Relaxed structures from a DFT study of Cr on Co's site at the basal ⟨a⟩ edge dislocation in Co (P63/mmc)

They can include metastable forms and reference structures, such as a clean host or a free molecule. Learned potentials proposed many of the starting structures, and made any amorphous part.

The defect in the dipole's cell (Co743Cr, net moment 1229.1 μB), relaxed in RPBE with the first 502 atoms held:
744
Lattice="39.1538 0 0 0.0682 24.4975 2.1788 0 0 8.7151" pbc="T T T"
Co 9.427 5.296 0.511
Co 12.111 5.293 0.528
Co 6.728 5.303 0.561
Co 14.832 5.261 0.603
Co 19.924 0.987 0.742
Co 17.309 1.12 0.718
Co 14.694 1.227 0.691
Co 6.795 1.272 0.68
Co 9.428 1.291 0.673
Co 12.07 1.279 0.676
Co 25.227 4.828 0.71
Co 22.678 4.904 0.705
Co 20.113 5.01 0.694
Co 17.511 5.135 0.667
Co 25.126 0.775 0.777
Co 22.529 0.862 0.76
Co 5.88 9.446 0.857
Co 10.704 9.447 0.927
Co 8.297 9.457 0.914
Co 13.114 9.45 0.887
Co 8.098 3.301 1.234
Co 10.758 3.294 1.22
Co 16.056 3.208 1.316
Co 13.414 3.287 1.257
Co 24.245 15.09 1.342
Co 23.881 2.838 1.432
Co 21.295 2.939 1.408
Co 18.688 3.068 1.37
Co 24.046 6.899 1.417
Co 21.556 6.989 1.432
Co 24.162 10.996 1.392
Co 21.711 11.099 1.433
Co 21.816 15.221 1.413
Co 19.091 7.109 1.463
Co 16.668 7.256 1.538
Co 19.27 11.233 1.478
Co 16.831 11.371 1.524
Co 19.377 15.364 1.459
Co 2.073 15.455 1.482
Co 4.541 15.55 1.504
Co 16.923 15.485 1.489
Co 7.018 15.61 1.521
Co 9.498 15.634 1.53
Co 11.977 15.621 1.527
Co 14.454 15.571 1.511
Co 7.053 11.51 1.598
Co 9.497 11.519 1.625
Co 11.937 11.513 1.614
Co 14.385 11.471 1.573
Co 7.105 7.394 1.748
Co 14.284 7.38 1.679
Co 9.499 7.357 1.81
Co 11.901 7.366 1.789
Co 29.078 17.145 2.542
Co 26.68 17.123 2.584
Co 31.478 17.118 2.581
Co 8.084 5.301 2.708
Co 10.768 5.293 2.689
Co 13.466 5.29 2.739
Co 26.629 12.991 2.748
Co 24.3 17.139 2.715
Co 33.857 17.119 2.71
Co 16.184 5.202 2.819
Co 24.104 8.946 2.848
Co 24.179 13.047 2.793
Co 21.736 13.16 2.842
Co 21.909 17.282 2.842
Co 36.248 17.255 2.838
Co 23.828 0.813 2.948
Co 21.228 0.921 2.93
Co 18.617 1.054 2.909
Co 5.487 1.244 2.867
Co 16.001 1.18 2.883
Co 8.109 1.286 2.854
Co 10.75 1.288 2.852
Co 13.384 1.26 2.861
Co 23.953 4.862 2.887
Co 21.398 4.954 2.88
Co 18.818 5.07 2.862
Co 21.639 9.041 2.872
Co 19.189 9.169 2.905
Co 19.297 13.301 2.887
Co 16.854 13.429 2.932
Co 19.474 17.422 2.902
Co 38.682 17.392 2.898
Co 2 17.507 2.923
Co 17 17.535 2.927
Co 4.494 17.596 2.936
Co 14.507 17.618 2.94
Co 6.996 17.656 2.944
Co 9.501 17.681 2.947
Co 12.005 17.668 2.946
Co 1.774 21.559 2.94
Co 17.234 21.588 2.938
Co 4.356 21.657 2.92
Co 6.929 21.723 2.91
Co 12.077 21.736 2.91
Co 14.652 21.68 2.919
Co 9.502 21.751 2.907
Co 26.424 0.747 2.964
Co 16.754 9.315 2.956
Co 14.325 9.43 3.032
Co 4.591 13.5 2.958
Co 14.402 13.522 2.971
Co 7.047 13.562 2.987
Co 9.499 13.581 2.998
Co 11.949 13.57 2.994
Co 22.46 21.324 3.022
Co 35.703 21.3 3.024
Co 38.328 21.434 2.974
Co 19.834 21.465 2.972
Co 9.501 9.449 3.107
Co 7.091 9.462 3.068
Co 11.908 9.45 3.091
Co 25.101 21.222 3.082
Co 27.752 21.205 3.129
Co 30.413 21.201 3.13
Co 33.064 21.208 3.083
Co 6.774 3.299 3.437
Co 9.428 3.297 3.399
Co 12.088 3.293 3.412
Co 27.871 15.05 3.433
Co 17.375 3.14 3.523
Co 14.736 3.26 3.465
Co 25.459 15.054 3.483
Co 25.169 2.801 3.617
Co 22.59 2.884 3.6
Co 19.995 3.001 3.57
Co 22.799 6.94 3.602
Co 20.319 7.046 3.622
Co 22.936 11.042 3.591
Co 25.389 10.961 3.555
Co 20.49 11.164 3.634
Co 23.031 15.149 3.56
Co 20.598 15.294 3.617
Co 3.142 19.59 3.646
Co 15.861 19.616 3.647
Co 5.689 19.667 3.643
Co 8.231 19.712 3.642
Co 10.772 19.718 3.642
Co 13.314 19.685 3.644
Co 21.213 23.411 3.63
Co 18.601 23.545 3.607
Co 3.012 23.633 3.595
Co 5.606 23.722 3.579
Co 13.402 23.739 3.573
Co 15.998 23.662 3.589
Co 8.2 23.768 3.565
Co 10.802 23.773 3.561
Co 17.873 7.18 3.671
Co 18.051 11.304 3.68
Co 15.61 11.429 3.727
Co 18.152 15.428 3.654
Co 3.305 15.506 3.672
Co 15.69 15.533 3.68
Co 5.779 15.585 3.692
Co 8.258 15.627 3.706
Co 10.738 15.632 3.709
Co 13.216 15.601 3.699
Co 34.491 19.244 3.732
Co 23.664 19.266 3.73
Co 21.01 19.397 3.677
Co 37.147 19.369 3.677
Co 0.583 19.487 3.654
Co 18.421 19.517 3.656
Co 26.449 23.228 3.676
Co 29.087 23.209 3.681
Co 23.829 23.294 3.657
Co 15.473 7.331 3.782
Co 5.828 11.487 3.755
Co 8.277 11.519 3.794
Co 10.717 11.517 3.803
Co 13.16 11.499 3.775
Co 26.388 19.205 3.81
Co 29.078 19.205 3.846
Co 31.767 19.197 3.812
Co 13.095 7.382 3.925
Co 8.299 7.373 3.97
Co 10.701 7.354 3.988
Co 27.876 17.14 4.731
Co 30.28 17.137 4.73
Co 25.489 17.111 4.819
Co 32.668 17.101 4.815
Co 6.728 5.302 4.919
Co 9.427 5.296 4.868
Co 12.111 5.294 4.886
Co 25.404 13.011 4.948
Co 14.694 1.227 5.049
Co 6.795 1.272 5.037
Co 9.428 1.291 5.031
Co 12.07 1.279 5.034
Co 17.511 5.135 5.024
Co 14.831 5.261 4.96
Co 25.342 8.911 5.017
Co 22.87 8.989 5.038
Co 22.956 13.097 4.997
Co 20.517 13.23 5.044
Co 23.109 17.205 4.966
Co 35.048 17.182 4.961
Co 25.126 0.775 5.135
Co 22.529 0.862 5.118
Co 19.924 0.987 5.099
Co 17.309 1.12 5.075
Co 25.227 4.828 5.067
Co 22.678 4.904 5.063
Co 20.113 5.01 5.052
Co 20.412 9.102 5.065
Co 17.97 9.241 5.106
Co 18.077 13.368 5.088
Co 15.628 13.481 5.131
Co 37.459 17.326 5.054
Co 20.697 17.355 5.057
Co 0.76 17.452 5.092
Co 18.241 17.482 5.096
Co 3.245 17.555 5.109
Co 5.744 17.63 5.119
Co 13.257 17.647 5.123
Co 15.755 17.58 5.113
Co 8.248 17.673 5.125
Co 10.753 17.679 5.126
Co 0.477 21.499 5.134
Co 18.531 21.53 5.132
Co 3.067 21.612 5.108
Co 15.941 21.639 5.106
Co 5.642 21.695 5.093
Co 8.215 21.742 5.087
Co 10.789 21.749 5.087
Co 13.364 21.713 5.092
Co 5.88 9.446 5.214
Co 15.539 9.382 5.171
Co 13.114 9.45 5.245
Co 5.819 13.536 5.153
Co 8.274 13.576 5.174
Co 10.724 13.579 5.176
Co 13.175 13.552 5.164
Co 34.384 21.243 5.232
Co 23.78 21.263 5.231
Co 21.144 21.395 5.174
Co 37.018 21.367 5.176
Co 10.704 9.447 5.285
Co 8.297 9.457 5.272
Co 26.425 21.207 5.288
Co 29.083 21.204 5.315
Co 31.741 21.198 5.289
Co 8.099 3.301 5.591
Co 10.759 3.294 5.577
Co 13.414 3.287 5.615
Co 26.667 15.046 5.632
Co 29.075 15.052 5.604
Co 18.688 3.068 5.727
Co 16.056 3.208 5.674
Co 24.162 10.996 5.749
Co 24.245 15.089 5.7
Co 6.902 23.75 5.75
Co 9.5 23.775 5.739
Co 12.103 23.761 5.744
Co 23.881 2.838 5.789
Co 21.295 2.939 5.766
Co 24.046 6.899 5.774
Co 21.556 6.989 5.789
Co 19.091 7.109 5.82
Co 21.711 11.099 5.791
Co 19.27 11.233 5.835
Co 21.816 15.221 5.771
Co 19.377 15.364 5.816
Co 2.073 15.455 5.839
Co 16.923 15.485 5.847
Co 38.447 19.429 5.842
Co 1.865 19.542 5.828
Co 19.71 19.459 5.843
Co 4.416 19.633 5.823
Co 17.138 19.57 5.829
Co 6.96 19.694 5.821
Co 9.501 19.72 5.82
Co 12.043 19.706 5.822
Co 14.587 19.655 5.824
Co 22.522 23.348 5.822
Co 25.137 23.254 5.847
Co 19.906 23.478 5.797
Co 17.298 23.608 5.777
Co 4.309 23.683 5.766
Co 14.7 23.706 5.76
Co 16.668 7.256 5.895
Co 16.831 11.371 5.882
Co 14.385 11.471 5.93
Co 4.541 15.55 5.861
Co 7.018 15.61 5.879
Co 9.498 15.634 5.888
Co 11.977 15.621 5.884
Co 14.454 15.571 5.869
Co 22.325 19.331 5.877
Co 35.831 19.305 5.878
Co 27.766 23.214 5.859
Co 14.284 7.38 6.036
Co 7.053 11.51 5.956
Co 9.497 11.519 5.982
Co 11.937 11.513 5.972
Co 25.026 19.218 5.951
Co 27.737 19.205 6.015
Co 30.42 19.202 6.016
Co 33.129 19.204 5.953
Co 7.105 7.393 6.106
Co 11.901 7.366 6.147
Co 9.498 7.357 6.167
Co 26.68 17.123 6.941
Co 29.078 17.146 6.9
Co 31.477 17.117 6.939
Co 10.768 5.293 7.047
Co 8.084 5.301 7.065
Co 13.467 5.29 7.097
Co 26.629 12.991 7.106
Co 24.3 17.137 7.073
Co 33.857 17.12 7.067
Co 5.487 1.244 7.225
Co 16.001 1.18 7.24
Co 8.109 1.286 7.211
Co 10.75 1.288 7.21
Co 13.385 1.26 7.218
Co 23.953 4.862 7.244
Co 21.398 4.954 7.237
Co 18.818 5.07 7.22
Co 16.184 5.202 7.176
Co 24.104 8.946 7.205
Co 21.639 9.041 7.229
Co 24.179 13.047 7.151
Co 21.736 13.16 7.199
Co 19.297 13.3 7.245
Co 21.909 17.282 7.2
Co 36.248 17.255 7.195
Co 26.424 0.747 7.322
Co 23.828 0.813 7.305
Co 21.228 0.921 7.288
Co 18.617 1.054 7.266
Co 19.189 9.169 7.262
Co 16.754 9.314 7.314
Co 16.854 13.429 7.289
Co 4.591 13.5 7.315
Co 14.402 13.522 7.328
Co 7.047 13.562 7.345
Co 19.474 17.422 7.259
Co 38.682 17.392 7.256
Co 2 17.507 7.28
Co 17.001 17.535 7.285
Co 4.494 17.596 7.293
Co 14.507 17.618 7.297
Co 6.996 17.656 7.302
Co 9.501 17.681 7.305
Co 12.005 17.668 7.304
Co 38.328 21.434 7.332
Co 19.834 21.465 7.33
Co 1.774 21.558 7.298
Co 17.234 21.588 7.296
Co 4.356 21.658 7.278
Co 6.929 21.723 7.268
Co 12.077 21.736 7.267
Co 14.652 21.68 7.276
Co 9.502 21.751 7.265
Co 14.325 9.43 7.389
Co 7.091 9.461 7.426
Co 11.908 9.45 7.449
Co 9.499 13.581 7.356
Co 11.949 13.57 7.351
Co 25.101 21.222 7.439
Co 33.064 21.208 7.441
Co 22.461 21.324 7.38
Co 35.703 21.3 7.382
Co 9.501 9.449 7.464
Co 27.753 21.205 7.486
Co 30.413 21.201 7.487
Co 6.773 3.299 7.794
Co 9.428 3.296 7.756
Co 12.088 3.293 7.769
Co 14.736 3.26 7.823
Co 25.459 15.055 7.841
Co 27.871 15.051 7.79
Co 19.995 3.001 7.927
Co 17.375 3.14 7.881
Co 22.936 11.042 7.948
Co 25.389 10.961 7.912
Co 23.031 15.149 7.917
Co 5.605 23.722 7.937
Co 13.402 23.739 7.93
Co 15.998 23.662 7.947
Co 8.2 23.768 7.922
Co 10.802 23.773 7.919
Co 25.169 2.801 7.975
Co 22.59 2.884 7.958
Co 22.799 6.94 7.959
Co 20.319 7.046 7.98
Co 17.873 7.18 8.028
Co 20.49 11.164 7.992
Co 18.051 11.304 8.037
Co 20.598 15.294 7.975
Co 18.152 15.428 8.011
Co 3.305 15.506 8.03
Co 15.69 15.532 8.037
Co 5.779 15.585 8.049
Co 21.01 19.397 8.035
Co 37.147 19.368 8.035
Co 0.583 19.487 8.012
Co 18.421 19.517 8.013
Co 3.142 19.59 8.003
Co 15.861 19.616 8.005
Co 5.689 19.667 8
Co 8.231 19.712 7.999
Co 10.772 19.718 8
Co 13.314 19.685 8.001
Co 26.449 23.228 8.033
Co 29.087 23.209 8.039
Co 23.829 23.294 8.014
Co 21.214 23.411 7.987
Co 18.601 23.545 7.965
Co 3.012 23.633 7.953
Co 15.473 7.33 8.139
Co 15.61 11.429 8.085
Co 5.828 11.487 8.112
Co 13.16 11.5 8.132
Co 8.258 15.627 8.063
Co 10.738 15.632 8.067
Co 13.216 15.601 8.056
Co 34.491 19.245 8.09
Co 23.664 19.265 8.088
Co 8.276 11.519 8.152
Co 10.717 11.517 8.16
Co 26.389 19.205 8.168
Co 29.079 19.205 8.204
Co 31.768 19.196 8.169
Co 8.298 7.372 8.327
Co 10.701 7.354 8.346
Co 13.095 7.382 8.282
Co 27.876 17.14 9.089
Co 30.281 17.137 9.088
Co 25.489 17.112 9.176
Co 32.668 17.101 9.172
Co 25.404 13.012 9.306
Co 23.109 17.205 9.323
Co 35.048 17.182 9.318
Co 25.342 8.911 9.374
Co 22.87 8.989 9.395
Co 20.412 9.102 9.423
Co 22.956 13.097 9.354
Co 20.517 13.23 9.401
Co 18.077 13.368 9.446
Co 37.459 17.326 9.411
Co 20.697 17.355 9.415
Co 0.76 17.452 9.449
Co 5.642 21.695 9.45
Co 8.215 21.742 9.444
Co 10.789 21.749 9.444
Co 13.364 21.713 9.449
Co 17.97 9.241 9.464
Co 15.539 9.382 9.529
Co 5.819 13.536 9.511
Co 15.628 13.481 9.489
Co 8.274 13.576 9.531
Co 10.724 13.579 9.534
Co 13.175 13.551 9.521
Co 18.241 17.482 9.453
Co 3.245 17.555 9.466
Co 5.744 17.63 9.477
Co 13.257 17.647 9.48
Co 15.755 17.58 9.471
Co 8.248 17.673 9.482
Co 10.753 17.679 9.484
Co 21.144 21.395 9.532
Co 37.018 21.367 9.533
Co 0.477 21.499 9.492
Co 18.531 21.53 9.49
Co 3.066 21.612 9.465
Co 15.941 21.639 9.463
Co 26.425 21.207 9.645
Co 31.741 21.198 9.647
Co 34.384 21.243 9.589
Co 23.78 21.263 9.588
Co 29.083 21.204 9.672
Co 26.667 15.047 9.99
Co 29.075 15.052 9.961
Co 17.298 23.608 10.134
Co 4.309 23.683 10.124
Co 6.902 23.75 10.108
Co 14.7 23.706 10.117
Co 9.5 23.776 10.097
Co 12.103 23.761 10.102
Co 22.325 19.33 10.234
Co 35.831 19.305 10.236
Co 38.447 19.429 10.2
Co 1.865 19.542 10.185
Co 19.71 19.459 10.2
Co 4.416 19.632 10.18
Co 17.138 19.57 10.187
Co 6.96 19.694 10.178
Co 9.501 19.72 10.178
Co 12.043 19.706 10.179
Co 14.587 19.655 10.181
Co 27.766 23.214 10.216
Co 22.522 23.348 10.18
Co 25.137 23.254 10.204
Co 19.906 23.478 10.154
Co 25.026 19.219 10.308
Co 33.129 19.204 10.31
Co 27.738 19.205 10.373
Co 30.42 19.201 10.373
Co 4.011 5.225 0.642
Co 38.114 0.956 0.747
Co 1.568 1.086 0.726
Co 4.181 1.202 0.701
Co 27.769 4.785 0.712
Co 30.31 4.782 0.713
Co 32.855 4.822 0.711
Co 35.396 4.886 0.723
Co 37.947 4.988 0.703
Co 1.378 5.1 0.686
Co 27.724 0.73 0.791
Co 30.327 0.727 0.792
Co 32.923 0.762 0.78
Co 35.515 0.842 0.764
Co 2.815 3.167 1.345
Co 5.452 3.277 1.287
Co 29.031 2.748 1.447
Co 26.456 2.773 1.443
Co 31.605 2.767 1.446
Co 34.176 2.825 1.44
Co 36.757 2.916 1.422
Co 0.196 3.034 1.391
Co 26.545 6.84 1.409
Co 29.047 6.818 1.407
Co 31.551 6.834 1.409
Co 34.053 6.886 1.431
Co 36.56 6.968 1.441
Co 39.038 7.077 1.446
Co 26.615 10.937 1.365
Co 29.065 10.918 1.356
Co 31.516 10.928 1.363
Co 33.971 10.978 1.389
Co 36.427 11.071 1.427
Co 36.335 15.194 1.408
Co 2.329 7.208 1.495
Co 38.873 11.198 1.465
Co 2.159 11.332 1.507
Co 38.774 15.332 1.452
Co 4.728 7.351 1.606
Co 4.602 11.448 1.552
Co 29.07 12.981 2.729
Co 31.512 12.982 2.747
Co 2.686 5.163 2.848
Co 5.365 5.279 2.782
Co 26.58 8.887 2.83
Co 29.058 8.865 2.824
Co 31.537 8.88 2.829
Co 33.962 13.028 2.791
Co 36.407 13.132 2.836
Co 36.814 0.897 2.934
Co 0.264 1.021 2.915
Co 2.875 1.147 2.892
Co 26.498 4.802 2.89
Co 29.039 4.779 2.891
Co 31.58 4.795 2.89
Co 34.122 4.85 2.895
Co 36.674 4.935 2.89
Co 0.084 5.041 2.874
Co 34.015 8.93 2.851
Co 36.49 9.017 2.871
Co 38.946 9.134 2.892
Co 2.235 9.27 2.933
Co 38.848 13.266 2.879
Co 2.138 13.396 2.918
Co 29.025 0.723 2.973
Co 31.626 0.739 2.966
Co 34.219 0.798 2.95
Co 4.666 9.403 2.997
Co 30.278 15.047 3.431
Co 1.503 3.099 3.549
Co 4.133 3.23 3.496
Co 27.841 10.924 3.537
Co 30.29 10.92 3.536
Co 32.691 15.041 3.481
Co 27.743 2.755 3.625
Co 30.318 2.752 3.626
Co 32.89 2.79 3.623
Co 35.465 2.866 3.611
Co 38.051 2.971 3.588
Co 27.796 6.824 3.586
Co 30.299 6.821 3.586
Co 25.294 6.865 3.591
Co 32.799 6.855 3.593
Co 35.308 6.923 3.604
Co 37.806 7.02 3.615
Co 1.112 7.14 3.644
Co 32.743 10.948 3.553
Co 35.2 11.019 3.587
Co 37.651 11.133 3.625
Co 35.12 15.125 3.555
Co 37.553 15.263 3.612
Co 0.845 15.396 3.647
Co 36.955 23.383 3.636
Co 0.41 23.511 3.613
Co 3.534 7.281 3.72
Co 0.94 11.266 3.664
Co 3.38 11.396 3.708
Co 31.726 23.219 3.677
Co 34.343 23.275 3.661
Co 5.917 7.396 3.86
Co 27.85 12.983 4.913
Co 30.29 12.979 4.912
Co 32.737 12.998 4.947
Co 1.378 5.101 5.043
Co 4.012 5.226 4.999
Co 27.819 8.872 5.004
Co 30.298 8.868 5.004
Co 32.776 8.9 5.017
Co 35.254 8.966 5.041
Co 35.186 13.075 4.993
Co 37.627 13.199 5.038
Co 27.724 0.73 5.149
Co 30.326 0.726 5.15
Co 32.923 0.763 5.138
Co 35.516 0.841 5.122
Co 38.114 0.957 5.105
Co 1.569 1.085 5.083
Co 4.181 1.202 5.058
Co 27.769 4.785 5.069
Co 30.31 4.782 5.07
Co 32.849 4.819 5.069
Co 35.396 4.891 5.073
Co 37.954 4.986 5.061
Co 37.721 9.073 5.058
Co 1.016 9.201 5.09
Co 3.451 9.34 5.14
Co 0.915 13.333 5.077
Co 3.364 13.452 5.117
Co 5.452 3.277 5.645
Co 31.483 15.039 5.63
Co 0.197 3.034 5.75
Co 2.816 3.167 5.703
Co 26.615 10.937 5.722
Co 29.065 10.919 5.714
Co 31.516 10.929 5.721
Co 33.972 10.978 5.746
Co 33.904 15.071 5.696
Co 29.031 2.748 5.804
Co 26.456 2.773 5.801
Co 31.604 2.766 5.804
Co 34.178 2.824 5.795
Co 36.755 2.916 5.779
Co 26.544 6.84 5.767
Co 29.046 6.818 5.765
Co 31.549 6.834 5.768
Co 34.049 6.885 5.768
Co 36.566 6.969 5.778
Co 39.041 7.077 5.806
Co 36.426 11.071 5.784
Co 38.873 11.198 5.823
Co 36.335 15.194 5.766
Co 38.774 15.332 5.81
Co 35.649 23.324 5.827
Co 38.26 23.447 5.803
Co 1.712 23.574 5.783
Co 2.33 7.209 5.853
Co 2.16 11.333 5.864
Co 4.603 11.449 5.91
Co 30.409 23.209 5.859
Co 33.036 23.241 5.85
Co 4.728 7.352 5.963
Co 5.364 5.28 7.14
Co 29.07 12.981 7.086
Co 31.512 12.982 7.105
Co 33.963 13.028 7.149
Co 2.875 1.147 7.25
Co 26.497 4.801 7.247
Co 29.037 4.778 7.248
Co 34.112 4.847 7.243
Co 36.681 4.933 7.24
Co 0.086 5.042 7.235
Co 2.686 5.163 7.204
Co 26.579 8.887 7.188
Co 29.056 8.866 7.181
Co 31.534 8.88 7.19
Co 34.008 8.931 7.2
Co 36.496 9.018 7.222
Co 36.408 13.132 7.194
Co 38.848 13.266 7.237
Co 29.025 0.723 7.33
Co 31.626 0.74 7.323
Co 34.219 0.798 7.308
Co 36.813 0.897 7.292
Co 0.263 1.021 7.273
Co 31.577 4.796 7.251
Co 38.949 9.134 7.253
Co 2.236 9.27 7.29
Co 2.139 13.396 7.276
Co 4.666 9.404 7.354
Co 30.278 15.046 7.789
Co 32.691 15.042 7.838
Co 38.051 2.972 7.947
Co 1.503 3.099 7.907
Co 4.133 3.23 7.854
Co 27.793 6.824 7.944
Co 30.293 6.821 7.944
Co 25.294 6.865 7.948
Co 32.792 6.855 7.947
Co 27.84 10.924 7.895
Co 30.289 10.92 7.894
Co 32.743 10.947 7.912
Co 35.2 11.018 7.944
Co 35.12 15.124 7.912
Co 27.743 2.755 7.982
Co 30.317 2.752 7.984
Co 32.89 2.791 7.982
Co 35.465 2.868 7.968
Cr 35.308 6.921 7.96
Co 37.815 7.02 7.97
Co 1.119 7.14 8.002
Co 37.651 11.131 7.983
Co 0.94 11.266 8.022
Co 37.553 15.264 7.969
Co 0.845 15.395 8.004
Co 31.725 23.219 8.035
Co 34.343 23.275 8.018
Co 36.955 23.383 7.993
Co 0.411 23.511 7.971
Co 3.537 7.281 8.077
Co 3.38 11.396 8.065
Co 5.918 7.396 8.218
Co 27.85 12.983 9.27
Co 30.29 12.979 9.27
Co 32.737 12.999 9.304
Co 27.819 8.871 9.362
Co 30.298 8.868 9.362
Co 32.781 8.897 9.373
Co 35.254 8.971 9.405
Co 37.717 9.069 9.415
Co 1.015 9.2 9.447
Co 35.186 13.073 9.35
Co 37.627 13.199 9.395
Co 0.915 13.333 9.435
Co 3.45 9.339 9.497
Co 3.364 13.453 9.475
Co 31.483 15.039 9.988
Co 33.905 15.071 10.053
Co 1.712 23.575 10.14
Co 30.409 23.21 10.217
Co 33.036 23.24 10.207
Co 35.649 23.325 10.185
Co 38.26 23.447 10.16
